Relaxed point defects in Y2NiCo3 (R-3m)

Each is one defect in a periodic cell, named by the atoms that it adds and removes. Nearby atoms may have rearranged, and its site needn't be the most stable one. Unless it was free, the lattice is the bulk crystal's, which may come from another functional.

One interstitial H atom (Co18HNi6Y12, net moment 18.6 μB), relaxed in r2SCAN with the lattice free:
37
Lattice="-7.4172 4.2824 0.0025 7.4173 -12.8471 0 -17.3112 7.1348 8.8631" pbc="T T T"
Ni -2.47 -4.287 0.004
Ni -7.415 4.279 0.004
Y 2.474 -10.005 0.637
Y 0.013 -5.708 0.637
Y -2.478 -1.428 0.637
H -4.944 -0.005 1.447
Co -1.225 -7.856 2.216
Co 1.232 -7.864 2.215
Co -2.466 -5.706 2.216
Co -3.703 -3.583 2.216
Co -1.245 -3.574 2.215
Co -7.422 2.859 2.216
Co -4.943 -1.503 2.267
Co -6.241 0.745 2.267
Co -11.064 5.026 2.266
Y -4.945 -5.706 3.814
Y -7.426 -1.438 3.814
Y -9.882 2.844 3.814
Ni -2.472 -7.143 4.431
Ni -4.945 -2.862 4.432
Ni -7.418 1.423 4.432
Y -7.417 -4.293 5.06
Y -9.894 -0.003 5.06
Y -12.357 4.279 5.072
Co -6.182 -6.432 6.646
Co -9.887 -4.287 6.648
Co -11.124 -2.145 6.648
Co -8.656 -2.148 6.631
Co -12.366 -0.008 6.646
Co -13.596 2.132 6.635
Co -11.129 2.136 6.646
Co -14.836 4.281 6.635
Co -16.074 6.416 6.646
Y -14.836 -0.032 8.224
Y -17.331 4.289 8.224
Y -19.759 8.571 8.23
Ni -14.836 2.848 8.712
